Relaxed point defects in NdBiOS2 (P4/nmm)

Each is one defect in a periodic cell, named by the atoms that it adds and removes. Nearby atoms may have rearranged, and its site needn't be the most stable one. Unless it was free, the lattice is the bulk crystal's, which may come from another functional.

S in place of one Nd atom (Bi16Nd15O16S33, charge -1), loosely relaxed in r2SCAN+rVV10:
80
Lattice="7.9734 7.9734 0 -7.9734 7.9734 0 0 0 13.9598" pbc="T T T"
O 2.944 4.943 0.018
O -2.963 6.949 0.028
O 5.019 7.018 0.017
O -1.002 8.969 0.034
O -2.969 10.987 0.005
O 0.994 10.965 0.033
O -1.021 12.933 0.007
O 3.012 12.927 0.03
O 0.995 6.966 0.056
O 2.998 8.968 0.059
S 0.746 1.24 0.334
Nd -2.98 4.971 1.229
Nd -3.041 8.971 1.233
Nd -2.99 12.952 1.24
Nd 0.991 13.004 1.233
Nd 0.981 4.967 1.272
Nd 0.983 8.98 1.257
Nd 4.996 8.983 1.271
S 3.028 3.061 2.636
S -4.92 6.904 2.629
S 6.896 6.933 2.635
S -1.074 3.059 2.654
S -0.971 6.959 2.652
S 2.969 6.989 2.65
S 2.998 10.925 2.652
S -0.999 10.96 2.653
Bi -1 2.976 5.123
Bi 2.968 2.976 5.102
Bi -5.005 6.972 5.094
Bi 6.974 6.973 5.101
Bi -1.018 6.955 5.159
Bi 2.981 6.962 5.159
Bi -1.022 10.968 5.15
Bi 2.984 10.958 5.156
S 1.027 4.985 5.492
S -6.943 8.974 5.478
S -2.952 8.962 5.451
S 1.045 8.96 5.498
S 5.006 8.96 5.497
S 1.029 12.939 5.452
S -2.955 4.99 5.577
S -2.945 12.945 5.574
S 2.953 2.997 8.54
S -5.033 6.969 8.529
S -1.043 6.966 8.504
S 2.931 6.97 8.509
S 6.933 6.972 8.537
S 2.941 10.943 8.503
S -1.046 10.958 8.492
S -1.062 2.986 8.562
Bi -2.975 4.991 8.795
Bi 1.036 4.969 8.822
Bi -6.949 8.97 8.833
Bi -2.95 8.96 8.796
Bi 1.029 8.959 8.837
Bi 5.025 8.958 8.825
Bi -2.953 12.95 8.815
Bi 1.031 12.947 8.797
S -3.02 5.013 11.325
S 1.005 4.991 11.34
S -2.942 8.969 11.297
S 4.981 8.963 11.342
S 0.998 12.912 11.297
S -2.987 12.954 11.338
S 0.985 1.018 11.352
S 1.023 8.948 11.35
Nd -1.106 3.095 12.574
Nd -4.901 10.94 12.71
Nd -0.977 14.866 12.712
Nd -5.003 6.993 12.795
Nd -0.995 6.994 12.782
Nd 2.987 6.977 12.805
Nd -0.985 10.95 12.772
Nd 2.97 10.959 12.783
O -4.82 9.005 13.833
O 0.957 14.792 13.84
O -0.959 4.945 13.931
O 5.016 10.924 13.931
O -0.883 1.087 13.957
O 0.901 2.867 13.958

S in place of one Bi atom (Bi15Nd16O16S33, charge +1), relaxed in r2SCAN+rVV10:
80
Lattice="7.9734 7.9734 0 -7.9734 7.9734 0 0 0 13.9598" pbc="T T T"
O -2.984 2.995 -0.001
O -4.971 4.983 0.004
O -0.994 4.982 0.002
O 3.002 4.985 0.004
O -2.978 6.972 0.01
O 1.005 6.974 0
O -0.988 8.971 0.004
O 3.003 8.971 -0.001
O -2.978 10.97 0.009
O 1.005 10.968 0
O -0.994 12.959 0.002
Nd 0.998 0.997 1.175
Nd -2.98 4.978 1.236
Nd 1.002 4.976 1.202
Nd -2.982 8.971 1.212
Nd 1.009 8.971 1.221
Nd 5.002 8.971 1.201
Nd -2.98 12.964 1.235
Nd 1.002 12.967 1.203
S -0.993 2.985 2.615
S 2.975 2.979 2.624
S -4.998 6.989 2.623
S -0.999 6.978 2.623
S 2.983 6.975 2.627
S 6.98 6.983 2.615
S -1 10.964 2.622
S 2.983 10.967 2.628
Bi -1.043 2.985 5.125
Bi 2.917 2.968 5.119
Bi -5.058 7.001 5.117
Bi -1.041 6.974 5.12
Bi 2.946 6.976 5.128
Bi 6.933 6.984 5.125
Bi -1.041 10.967 5.12
Bi 2.947 10.965 5.13
S -2.928 4.983 5.426
S -2.928 12.957 5.427
S 1.06 4.972 5.47
S -6.922 8.969 5.465
S -2.922 8.969 5.479
S 1.06 8.969 5.459
S 5.039 8.968 5.457
S 1.059 12.967 5.472
S -1.183 3.122 8.491
S 6.787 6.845 8.495
S -1.056 6.914 8.496
S 2.898 6.991 8.51
S 2.895 10.949 8.51
S -1.06 11.022 8.494
S -5.314 7.332 8.643
S -5.314 10.602 8.635
Bi -2.979 4.957 8.806
Bi 0.969 4.97 8.828
Bi 4.992 5.01 8.807
Bi -2.79 8.971 8.833
Bi 1.101 8.971 8.818
Bi 5.058 8.974 8.812
Bi 0.966 12.964 8.828
S -6.547 8.964 9.138
S -6.84 8.968 11.135
S -2.98 4.987 11.313
S 0.994 4.97 11.319
S -2.944 8.972 11.321
S 1.016 8.971 11.321
S 5.015 8.971 11.309
S -2.98 12.956 11.313
S 0.994 12.967 11.319
Nd -1.023 3.024 12.738
Nd -1.022 14.918 12.738
Nd -4.941 6.951 12.755
Nd -0.983 6.98 12.76
Nd 2.995 6.982 12.752
Nd -4.941 10.991 12.755
Nd -0.983 10.961 12.76
Nd 2.996 10.959 12.752
O -0.979 0.997 13.886
O 1.004 2.98 13.897
O -6.97 6.987 13.897
O -4.975 8.971 13.919
O 4.99 6.973 13.958

Nd in place of one O atom (Bi16Nd17O15S32, charge +5), loosely relaxed in r2SCAN+rVV10:
80
Lattice="7.9734 7.9734 0 -7.9734 7.9734 0 0 0 13.9598" pbc="T T T"
O 1.263 2.699 0.028
O 4.972 6.989 0
O -6.71 7.268 0.028
O 2.981 8.97 0.001
O 4.972 10.951 0
O -0.975 8.97 0.137
O 6.962 8.97 0.26
Nd 4.907 4.943 1.107
Nd -3.066 5.024 1.107
Nd 1.062 4.96 1.105
Nd 1.062 12.981 1.105
Nd 1.071 8.97 1.268
Nd 4.871 8.97 1.29
Nd -2.589 8.97 1.691
Nd 0.483 0.997 1.971
S -0.901 6.879 2.639
S 2.981 6.868 2.605
S -4.987 7.1 2.554
S -4.986 10.841 2.554
S -0.901 11.06 2.638
S 2.982 11.072 2.605
S -1.139 3.162 2.675
S -1.138 14.777 2.675
Bi -4.955 7.009 5.099
Bi 3.016 6.967 5.125
Bi -4.956 10.931 5.099
Bi 3.016 10.974 5.125
S 0.819 0.996 5.164
Bi -1.03 3.037 5.218
Bi -0.914 6.958 5.183
Bi -0.913 10.982 5.182
Bi -1.031 14.903 5.218
S -3.103 8.97 5.384
S 0.917 8.97 5.432
S 4.871 8.97 5.41
S 4.857 4.933 5.483
S -3.116 5.034 5.484
S 0.891 4.971 5.498
S 0.891 12.97 5.498
S -0.891 2.951 8.44
S -0.892 14.989 8.438
S -0.982 7.005 8.455
S 3.046 6.984 8.519
S -0.982 10.936 8.456
S 3.046 10.957 8.519
Bi -3.013 4.917 8.696
Bi 0.895 5.047 8.737
Bi 4.959 5.049 8.695
Bi 0.895 12.894 8.737
Bi 0.969 0.996 8.803
S 3.059 3.064 8.778
S -4.914 6.902 8.775
Bi -3.089 8.97 8.84
Bi 0.915 8.97 8.796
Bi 4.937 8.97 8.822
S -2.822 4.809 11.25
S 5.152 5.157 11.249
S 0.867 5.088 11.285
S 0.885 8.97 11.319
S 5.075 8.97 11.341
S 0.867 12.853 11.285
S -6.896 8.97 11.363
S -3.124 8.97 11.393
Nd 3.087 3.513 12.048
Nd -4.886 6.455 12.047
Nd 2.993 7.087 12.672
Nd 2.993 10.853 12.672
Nd -1.013 7.035 12.797
Nd -1.013 10.905 12.797
Nd -0.957 2.907 12.864
Nd 7.016 7.06 12.864
O 2.993 5.006 13.726
O 2.993 12.935 13.726
Nd -5.173 8.97 13.815
O -1.004 4.989 13.948
O 1.003 6.987 13.941
O -3.312 7.278 13.914
O -3.312 10.662 13.913
O 1.003 10.954 13.941
O -1.004 12.951 13.948

Nd in place of one S atom (Bi16Nd17O16S31, charge +1), loosely relaxed in r2SCAN+rVV10:
80
Lattice="7.9734 7.9734 0 -7.9734 7.9734 0 0 0 13.9598" pbc="T T T"
O -2.978 3 0.008
O -4.971 4.991 0.009
O -1.007 4.975 0.009
O 3.002 4.975 0.009
O -3 6.968 0.008
O 0.998 6.976 0.029
O 4.995 6.967 0.008
O -1.002 8.97 0.026
O 2.998 8.97 0.026
O -3 10.972 0.008
O 0.997 10.965 0.029
O -1.007 12.965 0.009
Nd 0.998 0.998 0.784
Nd -2.989 4.984 1.222
Nd 0.998 4.959 1.194
Nd -3.01 8.97 1.201
Nd 5.005 8.97 1.201
Nd -2.989 12.956 1.222
Nd 0.998 12.981 1.194
Nd 0.998 8.97 1.252
S -1.025 6.966 2.638
S 3.026 6.967 2.637
S -1.025 10.973 2.637
S 3.026 10.974 2.638
S -0.858 2.891 2.773
S 2.86 2.89 2.771
S -5.113 7.073 2.772
S -0.861 15.047 2.774
Nd -6.976 8.966 3.807
Bi -1.062 7.033 5.144
Bi 3.061 7.033 5.143
Bi -1.063 10.906 5.143
Bi 3.062 10.907 5.145
Bi -0.893 3.11 5.445
Bi 2.894 3.11 5.438
Bi -5.078 6.854 5.44
S 0.999 8.97 5.447
Bi -0.895 14.828 5.449
S -2.984 4.979 5.49
S -2.971 8.969 5.506
S 4.969 8.97 5.507
S -2.987 12.957 5.489
S 0.999 5.03 5.589
S 0.998 12.909 5.591
S -1.002 3.003 8.542
S 2.971 3.001 8.542
S -5.002 6.966 8.542
S -1.013 6.98 8.487
S 2.984 6.983 8.486
S -1.014 10.962 8.487
S 2.985 10.958 8.487
S -1.002 14.937 8.542
Bi 0.998 0.997 8.766
Bi -2.988 4.984 8.787
Bi 0.998 5.034 8.839
Bi 4.984 4.983 8.787
Bi -2.944 8.97 8.803
Bi 0.999 8.971 8.824
Bi 4.939 8.97 8.804
Bi 0.998 12.906 8.839
S 0.997 0.997 11.24
S -2.991 4.984 11.3
S 0.997 5.028 11.332
S 4.982 4.984 11.3
S -2.953 8.97 11.305
S 0.996 8.97 11.33
S 4.945 8.97 11.306
S 0.996 12.913 11.333
Nd -1.052 3.044 12.653
Nd -4.927 6.923 12.653
Nd 6.922 6.924 12.654
Nd -4.927 11.017 12.653
Nd -0.989 6.986 12.77
Nd 2.984 6.986 12.77
Nd -0.989 10.954 12.771
Nd 2.984 10.954 12.77
O 0.997 3.037 13.793
O -4.936 8.97 13.799
O 6.931 8.971 13.8
O 0.997 14.904 13.794

Nd in place of one S atom (Bi16Nd17O16S31, charge +3), relaxed in r2SCAN+rVV10:
80
Lattice="7.9734 7.9734 0 -7.9734 7.9734 0 0 0 13.9598" pbc="T T T"
O -2.982 3.001 0.015
O -4.973 4.995 0.015
O -1.005 4.971 0.016
O 3 4.971 0.016
O -2.997 6.965 0.013
O 0.997 6.968 0.027
O 4.992 6.965 0.015
O -0.997 8.97 0.031
O 2.994 8.97 0.031
O -2.997 10.974 0.014
O 0.997 10.972 0.027
O -1.005 12.968 0.015
Nd 0.996 0.998 0.779
Nd -2.99 4.984 1.21
Nd 0.998 4.963 1.191
Nd -3.01 8.97 1.186
Nd 0.998 8.97 1.237
Nd 5.006 8.97 1.187
Nd -2.989 12.956 1.21
Nd 0.998 12.976 1.191
S -0.999 6.944 2.645
S 2.999 6.944 2.646
S -0.999 10.994 2.645
S 3.001 10.995 2.646
S -0.862 2.815 2.808
S -5.091 7.134 2.807
S 7.1 7.135 2.806
S -5.103 10.791 2.809
Nd -6.977 8.947 3.837
Bi -0.891 6.934 5.126
Bi 2.889 6.931 5.126
Bi -0.892 11.01 5.126
Bi 2.889 11.013 5.127
S 1.003 8.975 5.444
Bi -1.173 2.928 5.475
S 1.004 4.852 5.503
S -2.978 4.984 5.456
S 4.983 4.982 5.457
Bi -4.785 7.028 5.47
Bi 6.784 7.032 5.48
S -2.815 8.979 5.537
S 4.822 8.98 5.535
Bi -4.803 10.904 5.465
S 1.004 13.112 5.505
S -1.04 2.98 8.483
S -4.965 6.99 8.485
S -0.996 6.959 8.463
S 2.964 6.963 8.462
S 6.931 6.987 8.48
S -4.967 10.951 8.487
S -0.997 10.984 8.462
S 2.964 10.98 8.462
Bi 0.998 0.998 8.771
Bi -2.988 4.984 8.837
Bi 0.996 5.032 8.823
Bi 4.983 4.982 8.837
Bi 0.996 12.908 8.823
Bi -2.904 8.972 8.852
Bi 0.994 8.972 8.852
Bi 4.895 8.971 8.852
S 0.995 0.996 11.227
S -2.992 4.983 11.323
S 0.996 5.011 11.312
S 4.982 4.984 11.324
S -2.95 8.971 11.332
S 0.997 8.97 11.342
S 4.941 8.969 11.332
S 0.996 12.93 11.312
Nd -1.05 3.045 12.657
Nd 3.044 3.045 12.657
Nd -4.93 6.922 12.657
Nd -1.049 14.895 12.658
Nd -0.985 6.984 12.769
Nd 2.98 6.983 12.77
Nd -0.985 10.956 12.769
Nd 2.98 10.956 12.769
O 0.997 3.035 13.802
O -4.938 8.97 13.798
O 6.931 8.97 13.797
O 0.997 14.906 13.805

Nd in place of one S atom (Bi16Nd17O16S31, charge +5), loosely relaxed in r2SCAN+rVV10:
80
Lattice="7.9734 7.9734 0 -7.9734 7.9734 0 0 0 13.9598" pbc="T T T"
O -1.001 8.925 0.007
O 2.993 8.925 0.005
O 0.996 10.936 0.036
O 0.996 14.892 0.038
O 0.994 2.93 0.068
O -0.983 4.966 0.141
O 2.973 4.966 0.142
O -2.912 6.917 0.108
O 0.996 6.919 0.095
O 4.903 6.915 0.111
O -4.98 8.92 0.082
O 6.968 8.921 0.08
O -2.965 10.905 0.067
O 4.955 10.907 0.067
O -1.003 12.834 0.136
O 2.994 12.835 0.133
Nd -2.971 4.916 1.35
Nd -6.979 8.912 1.287
Nd -2.949 8.923 1.295
Nd 0.996 8.928 1.261
Nd 4.939 8.924 1.295
Nd 0.997 12.873 1.329
Nd 0.995 4.951 1.353
Nd -3.012 12.887 1.352
S -4.948 6.905 2.544
S -1.033 14.876 2.543
S -1.048 2.961 2.599
S -4.933 10.933 2.6
S -0.988 10.887 2.718
S 2.982 10.889 2.719
S -0.988 6.957 2.762
S 2.979 6.956 2.762
S -6.979 8.782 4.732
Bi -1.14 3.09 5.048
Bi -4.908 6.872 5.007
Bi -4.836 11.067 5.049
Bi -1.07 14.849 5.005
Bi -0.948 6.953 5.246
Bi 2.943 6.954 5.245
Bi -0.967 10.874 5.198
Bi 2.963 10.874 5.199
S 1 12.928 5.424
S -2.989 4.932 5.543
S 0.997 4.933 5.516
S -2.988 12.907 5.542
S 0.997 8.934 5.634
S -3.004 8.957 5.556
S 4.998 8.953 5.554
Bi 1.003 1.496 7.196
S -5.317 7.543 8.015
S 7.312 7.549 8.009
S -1.054 3.349 8.44
S 3.062 3.356 8.431
Bi 0.997 12.827 8.463
Bi -3.2 9.09 8.619
Bi 5.183 9.087 8.615
S -0.908 11.028 8.711
S 2.904 11.031 8.715
S -1.179 7.145 8.788
S 3.181 7.148 8.794
Bi -2.982 5.094 8.946
Bi 0.995 5.179 8.921
Bi 0.996 9.004 8.932
Bi 4.986 5.099 8.952
Nd -6.984 8.206 10.272
S -4.271 8.842 10.998
S 6.249 8.838 10.998
S 0.99 13.602 11.046
S 0.995 4.823 11.387
S -2.974 4.906 11.424
S 0.992 8.982 11.423
S -3.01 12.876 11.427
Nd -0.952 6.883 12.836
Nd 2.944 6.883 12.836
Nd -0.991 10.925 12.836
Nd 2.981 10.925 12.833
Nd -1.032 3.001 12.925
Nd -4.953 10.974 12.927
Nd -4.89 6.846 13.008
Nd -1.095 14.817 13.012

Nd in place of one S atom (Bi16Nd17O16S31, charge -1), loosely relaxed in r2SCAN+rVV10:
80
Lattice="7.9734 7.9734 0 -7.9734 7.9734 0 0 0 13.9598" pbc="T T T"
O 2.936 8.971 0.002
O 6.922 8.972 0.018
Nd 0.974 0.998 1.182
Nd -3.013 4.983 1.228
Nd 0.969 4.991 1.202
Nd 4.959 4.987 1.228
Nd -3.003 8.971 1.207
Nd 0.958 8.972 1.202
Nd 4.937 8.972 1.198
Nd 0.969 12.952 1.202
S -1.003 2.973 2.522
S 6.971 6.997 2.524
S 2.933 2.989 2.56
S -5.041 6.979 2.56
S -0.989 6.985 2.622
S 3.007 7 2.617
S 3.006 10.944 2.617
S -0.99 10.958 2.622
Bi -0.783 3.239 5.01
Bi -0.784 14.708 5.012
Bi 2.902 3.018 5.062
Bi -5.072 6.951 5.062
Bi -0.994 7.033 5.136
Bi 3.192 7.057 5.12
Bi -0.994 10.909 5.136
Bi 3.191 10.889 5.121
S -3.002 5.178 5.311
S -3.001 12.766 5.313
S -2.817 8.971 5.402
S 1.19 8.971 5.447
S 1.424 5.205 5.492
S 1.42 12.738 5.491
S 5.986 8.974 5.843
Nd 0.904 0.999 6.76
S -0.897 3.331 8.155
S -0.9 14.623 8.167
S 2.848 2.882 8.372
S 3.145 6.981 8.448
S -5.128 7.091 8.372
S 3.146 10.969 8.449
S -0.937 7.045 8.456
S -0.939 10.902 8.456
Bi -3.067 5.08 8.68
Bi -3.066 12.868 8.682
Bi 1.007 5.056 8.789
Bi -3.201 8.973 8.795
Bi 0.92 8.974 8.768
Bi 1.006 12.894 8.791
Bi 4.88 8.975 8.94
Bi -0.107 1.005 9.562
S -3.025 4.986 11.217
S 4.948 4.983 11.218
S 0.939 4.939 11.307
S -3.055 8.971 11.297
S 0.944 8.972 11.285
S 0.941 13.001 11.309
S 4.797 8.97 11.449
S -6.889 8.971 11.669
Nd -1.029 6.975 12.719
Nd 2.943 6.976 12.739
Nd -1.03 10.968 12.719
Nd 2.942 10.967 12.739
Nd -1.037 2.999 12.79
Nd 2.99 3.017 12.757
Nd -4.983 6.953 12.757
Nd 6.937 6.971 12.789
O -1.033 4.997 13.944
O 0.955 6.98 13.941
O -1.028 8.972 13.926
O 0.955 10.963 13.941
O 4.936 10.979 13.949
O -1.033 12.946 13.945
O 0.979 3.021 13.955
O 2.972 4.996 13.958
O -3.001 6.972 13.954
O 4.936 6.965 13.95
O -4.981 8.971 13.958
O -3.001 10.971 13.955
O 2.972 12.947 13.958
O 0.979 14.923 13.954

Nd in place of one S atom (Bi16Nd17O16S31, charge +2, atomic moments summing to 0.7 μB), relaxed in r2SCAN+rVV10:
80
Lattice="7.9734 7.9734 0 -7.9734 7.9734 0 0 0 13.9598" pbc="T T T"
O -2.979 3.001 0.012
O -4.971 4.993 0.013
O -1.006 4.974 0.013
O 3.003 4.974 0.013
O -2.998 6.966 0.012
O 0.998 6.972 0.028
O 4.995 6.966 0.012
O -1 8.97 0.027
O 2.997 8.97 0.027
O -2.998 10.974 0.012
O 0.998 10.968 0.028
O -1.006 12.966 0.013
Nd -6.974 8.971 0.78
Nd -2.989 4.984 1.217
Nd 0.998 4.961 1.193
Nd -3.009 8.97 1.194
Nd 0.998 8.97 1.243
Nd 5.005 8.97 1.196
Nd -2.988 12.956 1.217
Nd 0.999 12.979 1.194
S -1.013 6.96 2.641
S 3.014 6.96 2.642
S -1.013 10.979 2.642
S 3.014 10.979 2.642
S -0.863 2.864 2.786
S 2.862 2.861 2.785
S -5.11 7.103 2.786
S -0.864 15.074 2.786
Nd 0.99 0.993 3.815
Bi -0.99 7.004 5.136
Bi 2.989 7.003 5.136
Bi -0.991 10.936 5.136
Bi 2.989 10.936 5.136
Bi 3.013 3.041 5.448
Bi -4.959 6.923 5.45
S 1.001 8.97 5.448
Bi -1.016 3.047 5.458
S -2.986 4.984 5.471
S 1.001 4.952 5.547
S -2.922 8.97 5.515
S 4.924 8.97 5.516
S -2.988 12.954 5.472
S 1.001 12.989 5.548
Bi -1.019 14.892 5.46
S -1.019 2.998 8.512
S 2.98 2.994 8.515
S -4.993 6.972 8.515
S -1.01 6.972 8.476
S 2.974 6.978 8.476
S 6.953 6.97 8.512
S -1.011 10.969 8.476
S 2.974 10.964 8.477
Bi -2.987 4.985 8.817
Bi 1 5.034 8.832
Bi -6.972 8.97 8.774
Bi -2.926 8.97 8.823
Bi 1 8.971 8.843
Bi 4.923 8.971 8.823
Bi 0.999 12.906 8.832
Bi -2.987 12.955 8.817
S 0.997 0.997 11.238
S -2.99 4.983 11.314
S 0.998 5.019 11.323
S 4.984 4.984 11.315
S -2.951 8.971 11.315
S 0.997 8.97 11.339
S 4.945 8.969 11.315
S 0.996 12.921 11.323
Nd -1.05 3.044 12.656
Nd 3.046 3.044 12.655
Nd -4.928 6.922 12.655
Nd 6.924 6.923 12.656
Nd -0.987 6.985 12.77
Nd 2.984 6.985 12.77
Nd -0.987 10.955 12.77
Nd 2.983 10.955 12.77
O 0.998 3.037 13.798
O -4.935 8.97 13.798
O 6.931 8.97 13.8
O 0.998 14.904 13.799

Nd in place of one S atom (Bi16Nd17O16S31, charge +4, atomic moments summing to 0.7 μB), loosely relaxed in r2SCAN+rVV10:
80
Lattice="7.9734 7.9734 0 -7.9734 7.9734 0 0 0 13.9598" pbc="T T T"
O -1.003 8.925 0.006
O 2.995 8.926 0.007
O 0.997 10.938 0.038
O 0.993 2.935 0.081
O 2.975 4.971 0.147
O -2.922 6.923 0.093
O 0.997 6.921 0.096
O 4.906 6.917 0.11
O -4.989 8.924 0.083
O 6.971 8.928 0.087
O -2.965 10.905 0.066
O 4.953 10.911 0.075
O -1 12.834 0.141
O 2.988 12.84 0.128
O 0.994 14.891 0.066
O -0.985 4.975 0.151
Nd -6.983 8.912 1.313
Nd -2.959 8.922 1.293
Nd 0.996 8.928 1.262
Nd 4.945 8.92 1.302
Nd 0.995 12.876 1.342
Nd -2.98 4.925 1.35
Nd 0.998 4.952 1.364
Nd -3.012 12.888 1.36
S -4.942 6.899 2.539
S -1.054 14.861 2.547
S -1.055 2.967 2.607
S -4.951 10.919 2.61
S -0.992 10.88 2.72
S 2.979 10.886 2.721
S -0.988 6.958 2.761
S 2.973 6.954 2.757
S -7.031 8.705 4.732
Bi -4.942 6.886 5.01
Bi -1.057 14.862 5.036
Bi -1.135 3.06 5.065
Bi -4.82 11.056 5.08
Bi 2.948 6.941 5.246
Bi -0.978 10.884 5.206
Bi 2.961 10.879 5.209
Bi -0.951 6.944 5.252
S 1.004 12.909 5.421
S -2.965 4.931 5.522
S 1.032 4.957 5.525
S 5.021 8.972 5.533
S -2.982 12.911 5.533
S -2.993 8.944 5.556
S 1.009 8.94 5.627
Bi 1.143 1.659 7.17
S -5.315 7.574 7.971
S 7.192 7.325 8.055
S -1.133 3.259 8.415
S 3.184 3.305 8.396
Bi 1.005 12.879 8.469
Bi 5.239 9.048 8.605
Bi -3.221 9.101 8.638
S 2.926 11.038 8.706
S -0.916 11.086 8.705
S -1.047 7.055 8.786
S 3.04 7.073 8.793
Bi -3 5.073 8.934
Bi 5.076 5.132 8.942
Bi 1.015 5.197 8.921
Bi 1.016 9.001 8.925
Nd -7.073 8.284 10.151
S -4.341 8.861 10.986
S 6.197 8.867 11.031
S 0.989 13.674 11.033
S 1 4.814 11.398
S -2.98 4.917 11.422
S 0.993 8.994 11.423
S -2.976 12.904 11.432
Nd -0.952 6.883 12.837
Nd 2.948 6.882 12.837
Nd -0.991 10.933 12.84
Nd 2.985 10.928 12.837
Nd -1.03 3.009 12.938
Nd -4.96 10.977 12.934
Nd -4.916 6.856 12.993
Nd -1.08 14.823 13.015

Bi in place of one O atom (Bi17Nd16O15S32, charge +3), loosely relaxed in r2SCAN+rVV10:
80
Lattice="7.9734 7.9734 0 -7.9734 7.9734 0 0 0 13.9598" pbc="T T T"
O -2.953 2.958 0.003
O 5.02 7.008 0.003
O -0.845 0.997 0.322
Bi -6.007 8.97 0.306
Nd -2.995 5.012 1.124
Nd 1.072 4.993 1.109
Nd -2.995 12.928 1.124
Nd 1.071 12.948 1.109
Nd -2.796 8.97 1.191
Nd 1.038 8.97 1.183
Nd 4.929 8.97 1.236
Nd 0.302 0.998 2.639
S 2.865 2.908 2.625
S 2.965 6.938 2.595
S -1.003 6.981 2.56
S -5.109 7.059 2.624
S -1.003 10.959 2.56
S 2.965 11.002 2.595
S -1.201 3.222 2.806
S -1.201 14.72 2.806
Bi -1.057 7.003 5.065
Bi 2.888 6.972 5.096
Bi -1.057 10.938 5.065
Bi 2.888 10.967 5.097
Bi 2.903 3.007 5.157
Bi -5.07 6.958 5.157
Bi -1.174 3.099 5.385
Bi 6.8 6.868 5.385
S -3.013 8.97 5.398
S 0.996 8.97 5.404
S 0.91 0.997 5.465
S 0.985 4.989 5.46
S -3.043 5.06 5.537
S 4.98 8.97 5.483
S -3.043 12.881 5.537
S 0.985 12.951 5.46
S -1.053 6.971 8.423
S -1.054 10.968 8.423
S -1.053 2.983 8.483
S 2.948 6.992 8.451
S 6.92 6.984 8.484
S 2.947 10.948 8.451
S 2.936 2.991 8.56
S -5.038 6.974 8.561
Bi -2.914 4.975 8.769
Bi 1.063 5.035 8.756
Bi -6.895 8.97 8.81
Bi -2.907 8.97 8.758
Bi 1.059 8.97 8.779
Bi 5.038 8.971 8.84
Bi 1.062 12.905 8.757
Bi -2.913 12.965 8.769
S -2.85 4.87 11.285
S 1.013 5.05 11.259
S -6.904 8.971 11.33
S -2.973 8.97 11.274
S 1.025 8.97 11.281
S 1.013 12.891 11.26
S -2.85 13.069 11.285
S 5.091 8.971 11.358
Nd 3.136 3.25 12.323
Nd -4.837 6.717 12.322
Nd -0.948 6.971 12.679
Nd 3.036 7.031 12.672
Nd 3.036 10.909 12.672
Nd -0.948 10.97 12.679
Nd -0.954 2.921 12.802
Nd 7.019 7.046 12.802
O 1.219 3.006 13.71
O -6.754 6.96 13.709
O -4.924 4.951 13.821
O 3.05 5.016 13.821
O -0.956 4.958 13.927
O 1.03 6.977 13.903
O -3.051 7.051 13.85
O -0.941 8.97 13.902
O 3.008 8.97 13.933
O -3.052 10.889 13.851
O 1.03 10.963 13.903
O -0.956 12.982 13.927

Bi in place of one O atom (Bi17Nd16O15S32, charge +5), loosely relaxed in r2SCAN+rVV10:
80
Lattice="7.9734 7.9734 0 -7.9734 7.9734 0 0 0 13.9598" pbc="T T T"
O -0.966 0.997 0.046
O -2.973 3.011 0.081
O -0.864 4.941 0.103
O 3.019 5.024 0.1
O -2.96 7.005 0.07
O 1.046 7.004 0.138
O 5.001 6.956 0.08
O -0.909 8.97 0.128
O 3.027 8.97 0.132
O -2.96 10.936 0.07
O 1.045 10.936 0.138
O 3.019 12.917 0.1
O -0.864 12.999 0.103
Nd 0.909 0.997 1.346
Nd 5.012 8.97 1.319
Nd -2.907 4.955 1.355
Nd 1.071 5.12 1.397
Nd -2.745 8.97 1.398
Nd 1.076 8.97 1.405
Nd 1.07 12.821 1.397
Nd -2.906 12.986 1.355
S -4.974 7.056 2.506
S -4.975 10.884 2.506
S -0.867 3.001 2.554
S -0.866 14.94 2.554
S -0.945 6.972 2.722
S 3.068 6.965 2.713
S -0.945 10.968 2.722
S 3.068 10.975 2.713
Bi -4.921 6.982 5.027
Bi -4.922 10.958 5.028
Bi -0.975 3.042 5.107
Bi -0.976 14.899 5.107
Bi 3.046 6.999 5.231
Bi 3.046 10.941 5.231
S 0.893 0.996 5.349
Bi -0.91 6.981 5.256
Bi -0.91 10.96 5.257
S 4.888 4.948 5.393
S -3.086 5.018 5.393
S 0.909 4.969 5.463
S -3.129 8.97 5.468
S 0.931 8.97 5.514
S 4.903 8.97 5.463
S 0.908 12.972 5.463
S -1.171 3.124 8.201
S 6.803 6.841 8.202
Bi 0.912 0.996 8.283
S -1.127 6.976 8.516
S 2.88 6.999 8.489
S 2.881 10.941 8.489
S -1.127 10.964 8.514
Bi -2.996 4.972 8.678
Bi 4.977 4.993 8.678
Bi 0.948 4.983 8.903
Bi -2.96 8.971 8.93
Bi 0.99 8.971 8.89
Bi 4.847 8.97 8.855
Bi 0.948 12.955 8.903
S 2.714 2.829 9.107
S -5.26 7.137 9.108
S -0.381 0.997 10.669
S -2.819 4.779 11.224
S 5.155 5.187 11.224
S 0.985 5.034 11.411
S 0.969 8.97 11.403
S 4.694 8.97 11.373
S 0.984 12.906 11.411
S -2.885 8.969 11.465
Bi -6.235 8.971 11.813
Nd 3.388 3.487 12.557
Nd -4.586 6.481 12.557
Nd -1.069 3.021 12.809
Nd 6.905 6.946 12.809
Nd -0.878 6.989 12.841
Nd 2.992 7.066 12.823
Nd 2.991 10.874 12.823
Nd -0.878 10.952 12.841
O 1.379 2.451 13.422
O -6.593 7.517 13.421
